Relaxed point defects in P2O3 (P21/m)

Each is one defect in a periodic cell, named by the atoms that it adds and removes. Nearby atoms may have rearranged, and its site needn't be the most stable one. Unless it was free, the lattice is the bulk crystal's, which may come from another functional.

Ru in place of one P atom (O36P23Ru, charge -1), loosely relaxed in HSE06:
60
Lattice="-6.2175 7.6917 0.2087 2.0228 7.6917 -6.2859 -4.1947 -7.6917 -6.0771" pbc="T T T"
O -3.831 1.985 -12.08
P -3.617 0.514 -11.41
P -3.596 3.434 -11.364
O -2.086 0.711 -10.839
O -4.452 0.717 -10.017
O -4.439 3.193 -9.981
P -1.506 1.933 -9.919
O -3.199 -1.889 -9.592
O -3.245 5.763 -9.464
Ru -5.59 9.597 -9.241
P -7.778 5.754 -9.148
P -4.298 1.94 -8.937
O -2.656 1.928 -8.752
P -4.372 -1.904 -8.443
P -4.4 5.755 -8.314
O -1.564 7.169 -8.262
O -7.712 4.465 -8.15
O -1.419 4.682 -8.163
O -7.65 6.954 -8.036
O -3.873 -3.188 -7.573
O -3.818 -0.692 -7.489
O -3.783 4.574 -7.35
O -3.94 7.06 -7.441
P -2.308 -0.553 -6.868
P -2.428 7.407 -6.903
P -8.577 -0.537 -6.797
P -8.558 4.213 -6.768
P -2.259 4.486 -6.771
O -2.13 -2.032 -6.236
O -8.425 -2.021 -6.124
O -2.108 5.984 -6.147
O -6.239 9.662 -5.996
O -6.544 1.832 -5.913
P 0.215 3.424 -5.482
P -6.286 0.343 -5.267
P -6.287 3.344 -5.335
P -6.048 8.183 -5.315
O -4.818 3.116 -4.651
O -4.522 8.366 -4.734
O -4.482 10.862 -4.703
O -4.815 0.619 -4.593
O -4.091 -4.499 -4.512
O -7.292 0.298 -4.069
O -0.675 0.705 -4.145
O -0.635 3.197 -4.108
O -7.282 3.457 -4.135
P -3.959 9.594 -3.803
P -4.403 1.89 -3.597
O -5.411 5.749 -3.358
P -3.78 5.662 -3.179
P -0.54 1.933 -3.068
P -3.638 -1.807 -2.991
O -5.119 9.595 -2.653
O -5.561 1.908 -2.557
P -6.542 5.771 -2.182
O -3.681 4.422 -2.12
O -3.584 6.91 -2.133
O -6.047 4.501 -1.277
O -5.94 6.995 -1.277
P -4.52 4.218 -0.734

Ru in place of one P atom (O36P23Ru, charge -2, atomic moments summing to 0.9 μB), loosely relaxed in HSE06:
60
Lattice="-6.2175 7.6917 0.2087 2.0228 7.6917 -6.2859 -4.1947 -7.6917 -6.0771" pbc="T T T"
O -3.891 1.975 -12.094
P -3.66 0.508 -11.413
P -3.633 3.423 -11.376
O -2.144 0.694 -10.86
O -5.195 7.766 -10.281
O -4.501 0.711 -10.022
O -4.482 3.192 -9.992
P -1.482 1.924 -9.941
O -3.211 -1.924 -9.571
O -3.212 5.763 -9.495
Ru -5.634 9.583 -9.286
P -7.787 5.728 -9.141
P -4.313 1.938 -8.945
O -2.689 1.922 -8.777
P -4.367 -1.932 -8.402
P -4.391 5.785 -8.37
O -1.54 7.17 -8.279
O -1.411 4.69 -8.163
O -7.701 4.451 -8.127
O -7.656 6.936 -8.048
O -3.849 -3.192 -7.525
O -3.811 -0.697 -7.482
O -3.923 7.074 -7.479
O -3.786 4.595 -7.388
P -2.298 -0.543 -6.881
P -2.419 7.417 -6.932
P -8.552 -0.537 -6.76
P -2.276 4.495 -6.793
P -8.507 4.215 -6.713
O -2.104 -2.007 -6.22
O -2.115 5.994 -6.164
O -8.393 -2.032 -6.109
O -6.251 9.67 -5.983
O -6.681 1.844 -5.776
P 0.206 3.427 -5.48
P -6.361 3.379 -5.283
P -6.047 8.188 -5.33
P -6.329 0.319 -5.24
O -4.812 0.627 -4.651
O -4.84 3.14 -4.697
O -4.519 8.373 -4.746
O -4.486 10.866 -4.702
O -4.143 -4.503 -4.539
O -0.67 0.695 -4.149
O -0.637 3.193 -4.097
O -7.241 3.667 -4.039
P -3.961 9.595 -3.809
P -4.427 1.902 -3.658
O -5.352 5.769 -3.355
P -3.73 5.694 -3.157
P -0.541 1.92 -3.069
P -3.611 -1.816 -3.003
O -5.118 9.587 -2.657
O -5.561 1.91 -2.603
P -6.504 5.754 -2.193
O -3.63 4.439 -2.115
O -3.548 6.931 -2.102
O -5.998 4.493 -1.285
O -5.911 6.978 -1.27
P -4.481 4.217 -0.738

Ru in place of one P atom (O36P23Ru, charge -3), loosely relaxed in HSE06:
60
Lattice="-6.2175 7.6917 0.2087 2.0228 7.6917 -6.2859 -4.1947 -7.6917 -6.0771" pbc="T T T"
O -3.525 2.454 -11.849
P -3.755 0.872 -11.418
P -2.999 3.746 -10.995
O -1.67 0.845 -10.691
O -3.276 -1.931 -9.75
O -4.139 1.03 -9.81
P -1.026 1.885 -9.8
O -3.831 3.487 -9.604
P -7.855 5.739 -9.3
Ru -5.045 9.485 -9.328
O -3.021 6.609 -8.891
P -3.74 2.135 -8.678
P -4.435 -2.026 -8.595
O -2.132 1.997 -8.532
P -1.502 6.813 -8.451
O -7.782 4.381 -8.382
P -4.468 6.576 -8.054
O -7.746 6.837 -8.104
O -3.922 -3.344 -7.793
O -4.736 8.045 -7.714
O -3.894 -0.877 -7.578
O -1.484 8.089 -7.448
O -1.426 5.606 -7.334
P -8.597 4.034 -7.004
P -2.395 -0.745 -6.938
O -3.787 6.001 -6.588
O -2.762 12.435 -6.573
O -2.19 -2.259 -6.378
O -6.538 1.505 -6.356
P -2.373 5.54 -5.992
O -6.383 9.444 -5.997
P -6.217 3.035 -5.858
P -1.782 8.435 -5.867
P -6.267 0.067 -5.569
P 0.134 3.183 -5.515
O -4.645 2.865 -5.387
P -6.187 7.953 -5.369
O -1.843 6.895 -5.249
O -4.69 0.372 -5.133
O -4.7 8.097 -4.7
O -4.581 10.583 -4.712
O -6.997 3.198 -4.538
P -4.072 1.686 -4.372
O -7.106 0.169 -4.284
O -3.547 -4.366 -4.238
O -0.835 0.482 -4.189
O -0.743 3 -4.15
P -4.116 9.311 -3.786
O -5.639 5.424 -3.59
P -4.055 5.553 -3.221
P -0.727 1.713 -3.133
O -4.966 1.808 -3.114
O -5.315 9.357 -2.656
P -6.906 5.043 -2.625
O -3.835 4.134 -2.464
O -6.323 3.654 -1.896
O -4.169 6.538 -1.928
O -6.561 6.083 -1.393
P -4.761 3.429 -1.312
P -5.133 6.305 -0.607

Ru in place of one P atom (O36P23Ru, charge +3), loosely relaxed in HSE06:
60
Lattice="-6.2175 7.6917 0.2087 2.0228 7.6917 -6.2859 -4.1947 -7.6917 -6.0771" pbc="T T T"
O -4.087 1.582 -11.757
P -3.777 3.033 -11.081
O -2.294 2.683 -10.355
O -2.595 0.204 -10.33
O -6.116 7.353 -10.239
O -4.719 2.923 -9.753
O -4.982 0.417 -9.715
P -2.07 1.416 -9.425
O -3.464 5.452 -9.236
P -1.858 5.819 -9.233
O -3.111 -2.358 -8.682
P -4.855 1.691 -8.704
P -7.693 5.406 -8.524
Ru -6.312 8.561 -8.546
O -3.219 1.552 -8.327
P -4.556 5.845 -8.115
O -4.314 7.504 -8.056
P -2.788 8.236 -7.876
O -1.491 5.345 -7.715
O -7.492 6.827 -7.615
P -4.179 -2.262 -7.466
O -7.396 4.323 -7.249
P -8.045 -1.1 -6.808
O -3.797 5.414 -6.75
O -3.588 -0.934 -6.745
O -2.304 7.416 -6.563
O -6.066 9.551 -6.593
O -3.445 -3.411 -6.406
P -2.072 -0.471 -6.395
P -2.237 5.793 -6.331
P -5.553 11.168 -6.325
P -8.156 4.42 -5.9
O -4.082 10.883 -5.688
O -7.884 1.586 -5.561
P -5.966 8.37 -5.401
O -7.856 5.817 -5.311
P -4.376 2.099 -5.239
O -0.183 3.728 -5.176
P -7.332 0.107 -5.124
O -5.862 0.173 -5.12
O -5.843 3.06 -5.134
P 0.122 7.799 -4.978
O -4.43 8.553 -4.958
P -7.278 2.77 -4.71
O -0.519 1.397 -4.393
P -3.691 9.924 -4.425
O -3.743 2.292 -3.95
P -0.201 2.881 -3.773
P -3.423 6.322 -3.503
O -5.06 6.245 -3.418
O -7.51 2.569 -3.265
O -4.797 10.401 -3.33
O -3.024 4.847 -2.976
O -3.99 -0.264 -2.729
P -6.013 5.635 -2.247
O -5.217 4.252 -1.951
O -3.198 7.163 -2.017
P -3.626 3.946 -1.755
O -5.389 6.574 -0.938
O -3.372 5.147 -0.507

As in place of one P atom (AsO36P23, charge +2), loosely relaxed in r2SCAN+rVV10:
60
Lattice="-6.2175 7.6917 0.2087 2.0228 7.6917 -6.2859 -4.1947 -7.6917 -6.0771" pbc="T T T"
P -3.855 3.216 -11.47
O -2.327 2.997 -10.827
O -2.389 0.479 -10.71
O -4.736 3.097 -10.083
O -4.793 0.569 -9.952
P -1.888 1.78 -9.853
O -3.288 5.789 -9.718
O -3.011 -2.113 -9.173
P -7.603 5.886 -9.068
P -4.689 1.885 -8.969
As -5.12 9.421 -8.997
O -3.031 1.849 -8.696
P -4.452 5.876 -8.574
O -1.543 7.135 -8.512
O -1.566 4.608 -8.302
O -7.504 7.141 -7.998
P -4.03 -2.188 -7.905
O -7.144 4.62 -7.93
O -3.952 7.231 -7.755
O -3.971 4.705 -7.547
O -3.543 -0.873 -7.079
P -2.403 7.462 -7.146
O -3.117 -3.38 -6.95
P -2.447 4.528 -6.91
P -2.023 -0.303 -6.76
P -8.71 -0.717 -6.697
P -7.825 4.587 -6.545
O -2.235 6.048 -6.347
O -6.987 1.774 -6.087
O 0.11 9.413 -6.008
O -6.116 9.934 -5.909
O -7.656 5.934 -5.808
P -6.417 0.276 -5.385
P -6.779 3.099 -5.326
P 0.363 3.655 -5.299
P 0.259 7.971 -5.253
P -5.931 8.424 -5.308
O -5.276 3.357 -5.143
O -4.897 0.827 -5.046
O -4.395 8.506 -4.752
O -4.313 11.028 -4.559
P -4.368 2.107 -4.18
O -0.555 0.836 -4.119
O -7.181 0.421 -3.972
O -7.515 3.138 -3.985
O -0.478 3.341 -3.921
P -3.81 9.682 -3.747
O -5.52 5.76 -3.357
P -3.662 -1.904 -3.169
P -3.871 5.706 -3.183
P -0.378 2.002 -2.964
O -5.32 2.056 -2.909
O -4.95 9.631 -2.563
O -3.744 4.371 -2.227
P -6.643 5.695 -2.16
O -3.691 6.877 -2.036
O -6.124 4.343 -1.359
O -6.062 6.872 -1.164
P -4.565 4.053 -0.837
O -4.311 5.464 -0.032

As in place of one P atom (AsO36P23, charge -2), loosely relaxed in r2SCAN+rVV10:
60
Lattice="-6.2175 7.6917 0.2087 2.0228 7.6917 -6.2859 -4.1947 -7.6917 -6.0771" pbc="T T T"
P -4.125 3.215 -11.697
O -2.553 0.533 -11.077
O -4.915 3.059 -10.284
O -4.902 0.554 -10.158
P -1.99 1.827 -10.234
O -3.37 5.492 -9.526
O -3.274 -1.862 -9.442
P -1.763 5.473 -9.291
P -4.761 1.877 -9.143
P -7.82 5.81 -9.094
P -4.761 9.549 -9.12
O -3.087 1.875 -9.029
P -4.699 5.58 -8.436
P -4.388 -1.797 -8.262
O -1.496 4.189 -8.335
O -1.629 6.694 -8.182
O -7.687 7.147 -8.088
O -7.694 4.64 -7.936
O -4.581 4.31 -7.62
O -4.028 6.81 -7.454
O -3.833 -0.498 -7.412
O -3.843 -2.997 -7.277
P -2.269 -0.257 -6.905
P -2.541 6.908 -6.815
As -2.188 3.759 -6.668
P -8.635 -0.492 -6.634
P -8.509 4.505 -6.536
O -0.18 9.412 -6.251
O -2.039 -1.685 -6.128
O -2.363 5.493 -6.073
O -8.425 -1.986 -5.997
O -6.251 2.013 -5.976
O -5.976 9.882 -6.003
P -0.02 3.747 -5.68
P 0.069 7.972 -5.494
P -6.033 0.516 -5.344
P -5.812 8.425 -5.283
P -6.034 3.458 -5.22
O -4.586 -4.66 -4.908
O -4.505 0.693 -4.742
O -4.509 3.207 -4.618
O -4.347 8.539 -4.623
O -3.841 11.054 -4.485
O -0.546 0.962 -4.155
O -0.608 3.462 -4.137
O -6.884 0.655 -3.955
P -3.98 1.903 -3.757
O -6.89 3.161 -3.83
P -3.69 9.806 -3.653
O -5.315 5.86 -3.304
P -0.419 2.212 -3.079
P -3.671 5.851 -3.058
O -5.136 1.848 -2.599
O -5.05 9.872 -2.576
P -6.485 5.807 -2.151
O -3.569 4.547 -2.056
O -3.574 7.052 -1.937
O -5.956 4.507 -1.29
O -5.963 7.026 -1.171
P -4.442 4.258 -0.674

As in place of one P atom (AsO36P23, charge -3, atomic moments summing to 0.6 μB), loosely relaxed in r2SCAN+rVV10:
60
Lattice="-6.2175 7.6917 0.2087 2.0228 7.6917 -6.2859 -4.1947 -7.6917 -6.0771" pbc="T T T"
P -3.909 3.269 -11.369
O -2.595 0.071 -11.17
O -2.395 3.151 -10.844
O -4.914 0.494 -10.132
O -4.683 3.005 -9.923
O -3.295 5.676 -9.522
O -3.417 -1.995 -9.426
P -1.654 5.647 -9.308
P -7.988 5.921 -9.175
P -4.884 1.658 -9.022
O -1.716 -0.382 -8.495
O -3.322 1.55 -8.422
P -4.449 5.786 -8.361
O -1.479 6.941 -8.31
O -1.566 4.452 -8.165
P -4.414 -2.015 -8.126
O -7.617 4.811 -8.04
P -2.695 0.399 -7.456
O -3.887 7.067 -7.533
O -4.016 -0.583 -7.421
O -3.949 4.55 -7.379
O -3.686 -3.082 -7.192
P -2.331 7.33 -6.947
P -2.427 4.369 -6.775
P -8.56 -0.566 -6.677
P -8.228 4.568 -6.472
O -2.199 5.853 -6.165
O 0.044 9.556 -6.052
O -8.382 -2.033 -5.998
O -6.288 9.749 -6.043
O -1.846 -1.868 -5.895
O -6.228 1.924 -5.848
P 0.115 3.476 -5.46
P 0.169 7.947 -5.517
P -6.049 8.218 -5.469
As -9.323 2.298 -5.363
P -5.872 3.399 -5.168
P -6.085 0.451 -5.116
O -4.504 8.428 -4.878
O -4.554 10.948 -4.717
O -4.635 0.557 -4.453
O -4.421 3.091 -4.523
O -0.648 0.631 -4.255
O -0.707 3.151 -4.078
P -3.984 9.638 -3.896
O -7.09 0.737 -3.83
O -6.812 3.273 -3.812
P -3.841 1.796 -3.531
P -7.951 2.109 -3.463
O -5.174 5.674 -3.315
P -0.567 1.819 -3.116
P -3.538 5.661 -3.019
O -5.117 9.542 -2.721
O -4.627 1.874 -2.256
P -6.379 5.672 -2.193
O -3.459 4.424 -1.955
O -3.466 6.937 -1.983
O -5.863 6.941 -1.285
O -5.897 4.426 -1.247
P -4.385 4.164 -0.621

As in place of one P atom (AsO36P23, charge -1, atomic moments summing to 0.6 μB), loosely relaxed in r2SCAN+rVV10:
60
Lattice="-6.2175 7.6917 0.2087 2.0228 7.6917 -6.2859 -4.1947 -7.6917 -6.0771" pbc="T T T"
P -4.057 3.333 -11.607
O -2.493 0.633 -11.002
O -4.886 3.144 -10.209
O -4.861 0.631 -10.147
P -1.949 1.912 -10.122
O -3.264 -1.877 -9.508
O -3.352 5.668 -9.517
P -1.729 5.612 -9.293
P -4.74 1.923 -9.112
P -7.819 5.816 -9.117
P -4.72 9.59 -9.085
O -3.085 1.923 -8.936
P -4.407 -1.866 -8.339
O -1.507 4.31 -8.349
P -4.56 5.681 -8.342
O -1.56 6.846 -8.206
O -7.711 7.1 -8.079
O -7.703 4.573 -8.035
O -4.247 4.415 -7.51
O -3.858 -3.107 -7.403
O -3.869 -0.592 -7.441
O -3.943 6.941 -7.407
P -2.323 -0.365 -6.891
P -2.422 7.049 -6.812
P -8.583 -0.442 -6.672
As -2.222 3.938 -6.705
P -8.532 4.387 -6.633
O -2.086 -1.822 -6.179
O -0.089 9.542 -6.193
O -2.21 5.644 -6.059
O -8.363 -1.919 -5.995
O -6.155 9.733 -6.01
O -6.235 1.971 -5.945
P 0.194 3.556 -5.553
P 0.148 8.082 -5.475
P -6.025 0.485 -5.281
P -5.973 8.27 -5.307
P -6.014 3.431 -5.225
O -4.535 -4.549 -4.773
O -4.487 0.673 -4.703
O -4.454 8.421 -4.701
O -4.401 10.944 -4.696
O -4.478 3.194 -4.642
O -0.62 0.811 -4.127
O -0.593 3.33 -4.105
O -6.871 0.673 -3.892
P -3.948 1.905 -3.757
O -6.855 3.183 -3.825
P -3.896 9.7 -3.806
O -5.308 5.813 -3.275
P -0.472 2.063 -3.061
P -3.662 5.808 -3.062
O -5.094 1.89 -2.587
O -5.058 9.703 -2.619
P -6.466 5.8 -2.105
O -3.539 4.534 -2.016
O -3.54 7.054 -1.986
O -5.918 4.528 -1.208
O -5.922 7.05 -1.174
P -4.388 4.307 -0.624

As in place of one P atom (AsO36P23, charge +1, atomic moments summing to 0.6 μB), loosely relaxed in r2SCAN+rVV10:
60
Lattice="-6.2175 7.6917 0.2087 2.0228 7.6917 -6.2859 -4.1947 -7.6917 -6.0771" pbc="T T T"
P -3.864 3.346 -11.498
O -2.394 0.588 -10.857
O -2.326 3.11 -10.896
O -4.79 0.65 -10.064
O -4.732 3.178 -10.108
P -1.866 1.853 -9.959
O -3.261 5.775 -9.611
O -3.149 -2.006 -9.39
P -7.722 5.809 -9.098
P -4.658 1.93 -9.035
As -4.972 9.521 -9.006
O -3.008 1.893 -8.791
P -4.421 5.833 -8.455
O -1.495 7.086 -8.385
O -1.519 4.556 -8.261
P -4.247 -2.039 -8.172
O -7.45 4.546 -7.997
O -7.613 7.071 -8.037
O -3.894 7.15 -7.599
O -3.918 4.622 -7.47
O -3.733 -0.744 -7.306
O -3.539 -3.261 -7.241
P -2.348 7.364 -7.007
P -2.387 4.428 -6.865
P -2.198 -0.388 -6.827
P -8.638 -0.596 -6.699
P -8.202 4.425 -6.599
O -2.163 5.926 -6.25
O -8.414 -2.092 -6.072
O 0.091 9.566 -6.088
O -6.643 1.85 -6.027
O -8.037 5.838 -5.893
O -6.184 9.764 -5.923
P 0.277 3.514 -5.37
P 0.254 8.102 -5.377
P -6.221 0.366 -5.336
P -6.465 3.253 -5.315
P -5.986 8.268 -5.276
O -4.687 0.747 -4.878
O -4.913 3.268 -4.918
O -4.447 8.411 -4.709
O -4.401 10.937 -4.609
O -0.613 0.739 -4.088
P -4.166 2.034 -4.002
O -7.245 3.209 -3.955
O -0.562 3.255 -3.982
O -7.042 0.49 -3.947
P -3.882 9.628 -3.749
O -5.454 5.759 -3.317
P -3.637 -1.918 -3.09
P -3.802 5.734 -3.15
P -0.456 1.95 -2.981
O -5.165 1.988 -2.742
O -5.026 9.603 -2.566
O -3.656 4.433 -2.15
P -6.569 5.719 -2.11
O -3.635 6.947 -2.046
O -6.021 4.401 -1.272
O -5.998 6.932 -1.157
P -4.461 4.16 -0.742

As in place of one P atom (AsO36P23, charge +3, atomic moments summing to 0.6 μB), loosely relaxed in r2SCAN+rVV10:
60
Lattice="-6.2175 7.6917 0.2087 2.0228 7.6917 -6.2859 -4.1947 -7.6917 -6.0771" pbc="T T T"
P -4.102 3.353 -11.496
O -5.587 3.182 -10.599
O -3.18 0.539 -10.153
O -3.122 3.168 -10.212
P -5.884 1.919 -9.758
O -3.266 5.796 -9.638
O -3.092 -2.132 -9.206
As -3.064 1.888 -8.974
P -7.675 5.79 -9.03
O -4.981 1.915 -8.522
O -1.476 4.505 -8.35
P -4.337 5.908 -8.407
O -7.297 4.495 -7.961
O -7.538 7.041 -7.966
P -4.116 -2.17 -7.927
O -3.702 7.21 -7.615
O -3.801 4.681 -7.436
P -2.111 7.388 -7.209
O -3.577 -0.848 -7.105
O -3.326 -3.366 -7.021
P -2.248 4.491 -6.9
P -8.485 -0.557 -6.815
P -2.03 -0.482 -6.709
P -7.961 4.36 -6.518
O -1.923 5.985 -6.372
O -8.237 -2.061 -6.232
O -6.387 1.84 -6.082
O 0.147 9.553 -6.064
O -6.033 9.802 -5.889
O -7.764 5.777 -5.82
P -6.01 0.361 -5.353
P -6.19 3.231 -5.355
P 0.337 3.553 -5.351
P 0.045 8.077 -5.381
P -5.868 8.288 -5.306
O -4.467 0.727 -4.896
O -4.639 3.238 -4.948
O -4.255 8.473 -4.681
O -1.441 8.326 -4.495
O -4.241 10.978 -4.541
O -0.421 0.739 -4.07
P -3.937 2.007 -4.026
O -6.949 3.12 -3.965
O -6.802 0.607 -3.936
O -0.425 3.243 -3.931
P -3.926 9.676 -3.753
O -5.284 5.838 -3.473
P -3.633 5.826 -3.309
P -3.637 -2.026 -3.241
P -0.392 1.93 -2.964
P -6.662 1.853 -2.873
O -5.022 1.984 -2.797
O -4.817 9.627 -2.498
O -3.382 -0.675 -2.321
O -3.477 4.508 -2.339
P -6.407 5.763 -2.263
O -3.468 7.037 -2.179
O -5.845 4.451 -1.432
O -5.839 6.978 -1.294
P -4.286 4.214 -0.944

As in place of one P atom (AsO36P23, charge +1, atomic moments summing to 0.6 μB), loosely relaxed in HSE06:
60
Lattice="-6.2175 7.6917 0.2087 2.0228 7.6917 -6.2859 -4.1947 -7.6917 -6.0771" pbc="T T T"
P -3.868 3.338 -11.505
O -2.41 0.595 -10.859
O -2.345 3.1 -10.898
O -4.789 0.658 -10.081
O -4.733 3.165 -10.125
P -1.881 1.852 -9.966
O -3.25 5.777 -9.594
O -3.136 -2.009 -9.366
P -4.665 1.928 -9.054
P -7.718 5.811 -9.077
As -4.969 9.519 -9.028
O -3.024 1.892 -8.81
P -4.409 5.835 -8.447
O -1.5 7.076 -8.369
P -4.235 -2.048 -8.159
O -1.523 4.567 -8.244
O -7.447 4.558 -7.98
O -7.613 7.061 -8.017
O -3.884 7.144 -7.596
O -3.905 4.631 -7.467
O -3.721 -0.764 -7.294
O -3.53 -3.258 -7.232
P -2.351 7.359 -7.001
P -2.387 4.437 -6.858
P -2.198 -0.401 -6.819
P -8.639 -0.603 -6.695
P -8.201 4.428 -6.594
O -2.166 5.929 -6.246
O -8.419 -2.092 -6.07
O 0.091 9.563 -6.092
O -6.644 1.852 -6.039
O -8.034 5.833 -5.888
O -6.179 9.763 -5.921
P 0.277 3.507 -5.373
P 0.252 8.106 -5.385
P -6.226 0.376 -5.35
P -6.467 3.248 -5.33
P -5.983 8.274 -5.278
O -4.707 0.77 -4.886
O -4.927 3.266 -4.928
O -4.456 8.423 -4.709
O -4.412 10.929 -4.61
O -0.609 0.749 -4.1
O -7.04 0.502 -3.963
P -4.179 2.047 -4.014
O -7.244 3.196 -3.974
O -0.561 3.246 -3.994
P -3.895 9.631 -3.75
O -5.432 5.758 -3.302
P -3.636 -1.919 -3.071
P -3.79 5.734 -3.13
P -0.459 1.95 -2.995
O -5.177 1.997 -2.761
O -5.04 9.605 -2.581
O -3.65 4.442 -2.133
P -6.551 5.717 -2.111
O -3.632 6.937 -2.03
O -6.007 4.41 -1.272
O -5.985 6.922 -1.159
P -4.459 4.167 -0.738

As in place of one P atom (AsO36P23), loosely relaxed in HSE06:
60
Lattice="-6.2175 7.6917 0.2087 2.0228 7.6917 -6.2859 -4.1947 -7.6917 -6.0771" pbc="T T T"
P -3.987 3.388 -11.546
O -2.459 0.673 -10.975
O -2.455 3.172 -10.975
O -4.827 0.677 -10.155
O -4.823 3.176 -10.155
P -1.924 1.922 -10.068
O -3.288 -1.911 -9.534
O -3.271 5.749 -9.539
P -4.703 1.927 -9.1
P -7.866 5.776 -9.131
As -4.822 9.609 -8.988
O -3.063 1.924 -8.899
P -4.429 -1.911 -8.361
P -4.419 5.766 -8.378
O -1.512 4.511 -8.268
O -1.506 7.01 -8.293
O -7.742 4.524 -8.081
O -7.733 7.025 -8.072
O -3.887 -3.164 -7.457
O -3.879 -0.663 -7.453
O -3.88 4.528 -7.45
O -3.879 7.034 -7.482
P -2.351 -0.458 -6.886
P -2.355 4.318 -6.877
P -2.345 7.244 -6.911
P -8.581 -0.478 -6.679
P -8.571 4.307 -6.687
O -2.128 -1.922 -6.209
O -2.134 5.788 -6.209
O -0.013 9.617 -6.153
O -8.358 -1.949 -6.01
O -6.245 9.624 -5.953
O -6.305 1.912 -5.92
P 0.19 3.395 -5.465
P 0.203 8.154 -5.468
P -6.064 0.443 -5.256
P -6.07 3.385 -5.261
P -6.028 8.157 -5.265
O -4.536 0.667 -4.688
O -4.542 3.171 -4.692
O -4.498 8.37 -4.7
O -4.498 10.87 -4.692
O -0.65 0.676 -4.091
O -0.649 3.177 -4.083
O -6.928 0.569 -3.892
O -6.934 3.261 -3.896
P -3.976 1.921 -3.791
P -3.959 9.617 -3.782
O -5.31 5.777 -3.26
P -3.656 -1.939 -3.052
P -3.672 5.778 -3.062
P -0.53 1.923 -3.031
O -5.033 1.921 -2.566
O -5.109 9.614 -2.62
P -6.454 5.758 -2.094
O -3.539 4.521 -2.018
O -3.553 7.02 -1.997
O -5.908 4.489 -1.202
O -5.92 6.996 -1.168
P -4.371 4.287 -0.632

As in place of one P atom (AsO36P23, charge -1, atomic moments summing to 0.6 μB), relaxed in HSE06:
60
Lattice="-6.2175 7.6917 0.2087 2.0228 7.6917 -6.2859 -4.1947 -7.6917 -6.0771" pbc="T T T"
P -4.1 3.377 -11.639
O -2.551 0.652 -11.111
P -1.962 1.918 -10.255
O -4.88 0.668 -10.202
O -4.879 3.169 -10.213
O -3.256 5.69 -9.554
O -3.269 -1.904 -9.537
P -4.7 1.924 -9.156
P -7.848 5.765 -9.121
O -3.057 1.922 -9.032
As -5.059 9.578 -8.849
P -4.415 -1.871 -8.365
P -4.406 5.737 -8.398
O -1.511 4.45 -8.272
O -1.472 6.936 -8.319
O -7.709 7.033 -8.092
O -7.743 4.53 -8.048
O -3.854 -0.608 -7.488
O -3.877 4.496 -7.462
O -3.862 7.002 -7.515
O -3.89 -3.108 -7.442
P -2.33 7.236 -6.966
P -2.33 -0.413 -6.91
P -2.357 4.298 -6.874
P -8.603 -0.487 -6.639
P -8.576 4.346 -6.646
O -2.125 -1.865 -6.205
O -2.132 5.773 -6.232
O -0.14 9.6 -6.223
O -8.37 -1.972 -6.016
O -6.215 9.657 -5.944
O -6.296 1.908 -5.784
P 0.211 3.426 -5.454
P 0.096 8.14 -5.548
P -6.004 8.182 -5.272
P -6.004 0.441 -5.118
P -6.035 3.374 -5.104
O -4.574 -4.521 -4.842
O -4.491 8.395 -4.67
O -4.479 0.654 -4.62
O -4.511 3.188 -4.603
O -4.491 10.894 -4.646
O -0.658 0.68 -4.122
O -0.658 3.212 -4.096
O -6.877 0.526 -3.766
O -6.915 3.26 -3.759
P -3.769 1.924 -3.736
P -3.992 9.635 -3.717
O -5.29 5.819 -3.266
P -3.642 -2.005 -3.066
P -0.616 1.935 -3.067
P -3.657 5.843 -3.053
O -5.18 9.626 -2.605
O -4.489 1.908 -2.408
P -6.444 5.747 -2.112
O -3.494 4.585 -2.034
O -3.568 7.072 -1.965
O -5.885 4.478 -1.242
O -5.937 6.98 -1.162
P -4.353 4.264 -0.685

As in place of one P atom (AsO36P23, charge -2), relaxed in HSE06:
60
Lattice="-6.2175 7.6917 0.2087 2.0228 7.6917 -6.2859 -4.1947 -7.6917 -6.0771" pbc="T T T"
P -3.968 3.3 -11.583
O -2.485 0.573 -10.979
O -2.468 3.057 -10.955
O -4.876 0.563 -10.263
O -4.865 3.077 -10.232
P -1.98 1.801 -10.023
O -3.191 -2.123 -9.641
O -3.237 5.632 -9.592
P -1.632 5.572 -9.278
P -4.82 1.806 -9.195
P -7.805 5.664 -9.117
O -3.19 1.802 -8.92
P -4.429 -2.152 -8.57
P -4.467 5.745 -8.517
As -4.937 9.716 -8.407
O -1.643 4.312 -8.23
O -1.516 6.807 -8.213
O -7.795 6.965 -8.118
O -7.665 4.485 -7.988
O -3.979 -0.822 -7.677
O -4.044 4.456 -7.551
O -3.869 -3.294 -7.531
O -3.909 6.935 -7.542
P -2.531 -0.5 -6.998
P -2.582 4.141 -6.874
P -2.42 7.062 -6.878
P -8.264 -0.148 -6.75
P -8.594 4.277 -6.656
P -5.581 10.903 -6.352
O -2.281 -1.917 -6.228
O -2.297 5.595 -6.185
O -0.001 9.539 -6.208
O -6.476 9.533 -6.135
O -8.068 -1.588 -5.992
P 0.209 8.068 -5.542
O -6.393 2.119 -5.443
P -6.307 8.144 -5.306
O -4.321 10.665 -5.325
P -6.001 0.511 -5.091
O -4.696 8.248 -4.952
P -6.185 3.526 -4.718
O -4.515 0.844 -4.328
O -4.643 3.322 -4.174
P -3.971 9.525 -4.202
O -0.756 0.816 -4.122
O -6.899 0.132 -3.941
O -0.843 3.39 -3.893
P -4.06 2.025 -3.332
O -7.026 3.41 -3.335
O -5.226 5.962 -3.152
P -0.516 2.175 -3.078
P -3.582 5.891 -3.06
O -4.974 9.792 -3.014
O -5.117 1.981 -2.093
O -3.336 7.198 -2.096
O -3.437 4.716 -1.926
P -6.298 6.092 -1.938
O -5.648 7.348 -1.133
O -5.739 4.882 -0.979
P -4.197 4.627 -0.491
